Relaxed structures from a DFT study of S substituting for Al at the Σ5 (210)[001] symmetric tilt grain boundary in CsCl-type NiAl

They can include metastable forms and reference structures, such as a clean host or a free molecule. Learned potentials proposed many of the starting structures, and made any amorphous part.

A bicrystal and its third vector (Al87Ni88S), relaxed in r2SCAN:
176
Lattice="5.7275 6.4036 -0.0005 -5.7275 6.4036 -0.0005 0 -0.0024 28.8296" pbc="T T T"
Al -2.149 4.385 0.746
Al 0.712 4.385 0.745
Al 3.577 4.387 0.744
Al 0.714 10.79 0.743
Ni -3.581 6.165 1.606
Ni -0.718 6.165 1.608
Ni 2.144 6.165 1.605
Ni 5.009 6.164 1.607
Al 0.713 1.71 1.884
Al -2.15 8.114 1.884
Al 0.713 8.114 1.884
Al 3.578 8.114 1.885
Ni -0.718 3.604 2.64
Ni 2.146 3.602 2.635
Ni -0.718 10.007 2.633
Ni 2.145 10.006 2.635
Al -2.151 5.528 3.389
Al 0.714 5.528 3.389
Al 3.577 5.529 3.387
Al 0.714 11.932 3.386
Ni -0.718 1.108 3.919
Ni -3.584 7.51 3.916
Ni -0.718 7.51 3.917
Ni 2.147 7.51 3.917
Al -2.152 2.983 4.578
Al 0.715 2.983 4.578
Al -2.148 9.386 4.576
Al 0.712 9.386 4.576
Ni -3.589 4.879 5.266
Ni -0.718 4.878 5.267
Ni 2.153 4.879 5.265
Ni -0.718 11.285 5.261
Al -5.015 6.826 5.868
Al -2.153 6.823 5.866
Al 0.716 6.823 5.866
Al 3.579 6.826 5.869
Ni -0.718 2.329 6.484
Ni -3.577 8.731 6.481
Ni -0.718 8.723 6.482
Ni 2.14 8.731 6.482
Al -2.159 4.261 7.171
Al 0.723 4.261 7.17
Al 3.585 4.261 7.178
Al 0.707 10.664 7.178
Ni -3.587 6.206 7.805
Ni -0.718 6.192 7.791
Ni 2.151 6.206 7.805
Ni 5.01 6.208 7.809
Al 0.715 1.728 8.426
Al -2.147 8.124 8.432
Al 0.711 8.124 8.432
Al 3.577 8.131 8.426
Ni -0.718 3.669 9.074
Ni 2.16 3.658 9.1
Ni -0.718 10.052 9.115
Ni 2.132 10.062 9.1
Al -2.156 5.568 9.723
Al 0.72 5.568 9.722
Al 3.586 5.564 9.74
Al 0.705 11.968 9.74
Ni -0.718 1.089 10.361
Ni -3.591 7.49 10.358
Ni -0.718 7.47 10.36
Ni 2.156 7.49 10.359
Al -2.145 3.018 10.96
Al 0.709 3.018 10.96
Al -2.125 9.395 11.009
Al 0.69 9.395 11.009
Ni -3.581 4.903 11.663
Ni -0.718 4.931 11.665
Ni 2.146 4.903 11.663
Ni -0.718 11.285 11.704
Al -5.021 6.841 12.301
Al 3.586 6.841 12.301
Al -2.168 6.853 12.268
Al 0.733 6.853 12.268
Ni -0.718 2.368 12.796
Ni -3.599 8.772 12.798
Ni 2.163 8.772 12.799
Ni -0.717 8.74 12.975
Al -2.134 4.202 13.647
Al 0.699 4.202 13.646
Al 3.527 4.213 13.647
Al 0.766 10.617 13.647
Ni -3.556 6.124 14.064
Ni -0.717 6.118 14.058
Ni 2.122 6.124 14.064
Ni 5.01 6.053 14.091
Al -0.717 2.008 15.15
Al -3.624 8.438 15.126
Al 2.19 8.438 15.126
S -0.717 8.203 15.265
Ni -4.994 6.662 16.02
Ni -2.125 6.675 16.032
Ni 0.69 6.675 16.032
Ni 3.559 6.662 16.021
Al -3.583 4.699 16.283
Al -0.717 4.671 16.3
Al 2.148 4.699 16.282
Al -0.717 11.156 16.312
Ni -2.163 2.793 17.041
Ni 0.728 2.793 17.041
Ni -2.104 9.175 16.98
Ni 0.669 9.175 16.98
Al -0.717 0.878 17.798
Al -3.583 7.27 17.81
Al 2.148 7.27 17.81
Al -0.717 7.228 17.882
Ni -2.164 5.28 18.315
Ni 0.73 5.28 18.314
Ni 3.587 5.293 18.328
Ni 0.706 11.696 18.328
Al -0.717 3.416 18.979
Al 2.168 3.407 18.962
Al -0.717 9.805 18.975
Al 2.125 9.811 18.962
Ni 0.718 1.531 19.677
Ni -2.156 7.913 19.695
Ni 0.721 7.913 19.695
Ni 3.575 7.935 19.677
Al -3.586 5.968 20.278
Al -0.718 5.956 20.293
Al 2.151 5.968 20.277
Al 5.01 5.976 20.275
Ni -2.156 4.058 20.887
Ni 0.721 4.058 20.887
Ni 3.581 4.062 20.883
Ni 0.712 10.465 20.882
Al -0.718 2.128 21.584
Al -3.581 8.53 21.588
Al -0.718 8.528 21.588
Al 2.146 8.53 21.588
Ni -5.015 6.584 22.215
Ni -2.152 6.579 22.221
Ni 0.717 6.579 22.221
Ni 3.579 6.584 22.215
Al -3.584 4.662 22.839
Al -0.718 4.66 22.839
Al 2.149 4.662 22.839
Al -0.718 11.067 22.838
Ni -2.149 2.725 23.503
Ni 0.714 2.725 23.502
Ni -2.149 9.131 23.504
Ni 0.713 9.131 23.504
Al -0.718 0.822 24.145
Al -3.584 7.226 24.145
Al -0.718 7.227 24.145
Al 2.148 7.227 24.146
Ni -2.151 5.314 24.775
Ni 0.715 5.314 24.775
Ni 3.579 5.313 24.781
Ni 0.712 11.716 24.78
Al -0.718 3.383 25.377
Al 2.145 3.382 25.377
Al -0.718 9.786 25.379
Al 2.147 9.786 25.377
Ni 0.712 1.493 26.09
Ni -2.151 7.897 26.089
Ni 0.715 7.897 26.089
Ni 3.579 7.897 26.09
Al -3.582 5.954 26.712
Al -0.718 5.955 26.709
Al 2.146 5.954 26.711
Al 5.009 5.952 26.713
Ni -2.15 4.031 27.214
Ni 0.714 4.031 27.213
Ni 3.576 4.028 27.215
Ni 0.715 10.431 27.214
Al -0.718 2.213 28.081
Al -3.582 8.616 28.081
Al -0.718 8.616 28.082
Al 2.146 8.616 28.081
Ni -5.014 6.706 28.484
Ni -2.149 6.705 28.483
Ni 0.712 6.705 28.483
Ni 3.578 6.706 28.485

A bicrystal and its third vector (Al43Ni44S), relaxed in r2SCAN:
88
Lattice="5.7275 0 0.0001 2.8638 6.4036 -0.0011 0.0007 -0.0055 28.8134" pbc="T T T"
Al 3.582 4.393 0.749
Al 6.442 4.393 0.749
Ni 5.012 6.173 1.61
Ni 7.876 6.172 1.607
Al 3.581 1.718 1.888
Al 6.443 1.718 1.888
Ni 2.148 3.611 2.636
Ni 5.012 3.611 2.644
Al 3.58 5.535 3.39
Al 6.444 5.536 3.391
Ni 2.148 1.114 3.921
Ni 5.012 1.113 3.919
Al 3.579 2.988 4.579
Al 6.445 2.988 4.579
Ni 5.012 4.88 5.268
Ni 7.876 4.887 5.267
Al 0.716 0.425 5.869
Al 3.581 0.425 5.869
Ni 2.148 2.328 6.485
Ni 5.012 2.331 6.484
Al 3.577 4.261 7.178
Al 6.447 4.261 7.178
Ni 5.012 6.193 7.792
Ni 7.876 6.209 7.81
Al 3.576 1.725 8.429
Al 6.448 1.725 8.429
Ni 2.148 3.65 9.109
Ni 5.012 3.661 9.103
Al 3.573 5.567 9.73
Al 6.451 5.567 9.73
Ni 5.012 1.111 10.342
Ni 2.148 1.068 10.362
Al 3.557 3 11.002
Al 6.467 3 11.002
Ni 5.012 4.93 11.654
Ni 7.876 4.888 11.684
Al 0.688 0.445 12.269
Al 3.608 0.445 12.269
Ni 5.012 2.372 12.794
Ni 2.148 2.335 12.97
Al 3.615 4.23 13.621
Al 6.409 4.23 13.621
Ni 5.012 6.15 14.038
Ni 7.876 6.075 14.092
Al 5.012 2.007 15.092
S 2.148 1.83 15.233
Ni 0.777 0.29 16.028
Ni 3.52 0.29 16.028
Al 5.012 4.661 16.269
Al 2.149 4.779 16.296
Ni 3.537 2.772 16.965
Ni 6.487 2.771 16.965
Al 5.012 0.863 17.793
Al 2.149 0.833 17.891
Ni 3.586 5.278 18.3
Ni 6.439 5.278 18.3
Al 5.012 3.395 18.925
Al 2.149 3.403 18.957
Ni 0.701 1.522 19.69
Ni 3.596 1.522 19.69
Al 5.012 5.953 20.281
Al 7.876 5.957 20.259
Ni 3.582 4.046 20.867
Ni 6.442 4.046 20.867
Al 2.149 2.117 21.579
Al 5.012 2.121 21.586
Ni 0.713 0.165 22.208
Ni 3.584 0.165 22.208
Al 2.149 4.652 22.823
Al 5.012 4.652 22.826
Ni 3.577 2.72 23.496
Ni 6.447 2.72 23.497
Al 2.149 0.815 24.134
Al 5.012 0.817 24.136
Ni 3.58 5.308 24.763
Ni 6.445 5.308 24.763
Al 2.149 3.38 25.369
Al 5.012 3.38 25.366
Ni 0.717 1.492 26.076
Ni 3.581 1.492 26.076
Al 5.012 5.953 26.697
Al 7.876 5.952 26.698
Ni 3.582 4.03 27.202
Ni 6.442 4.03 27.202
Al 2.149 2.213 28.068
Al 5.013 2.211 28.068
Ni 0.718 0.302 28.47
Ni 3.58 0.302 28.47
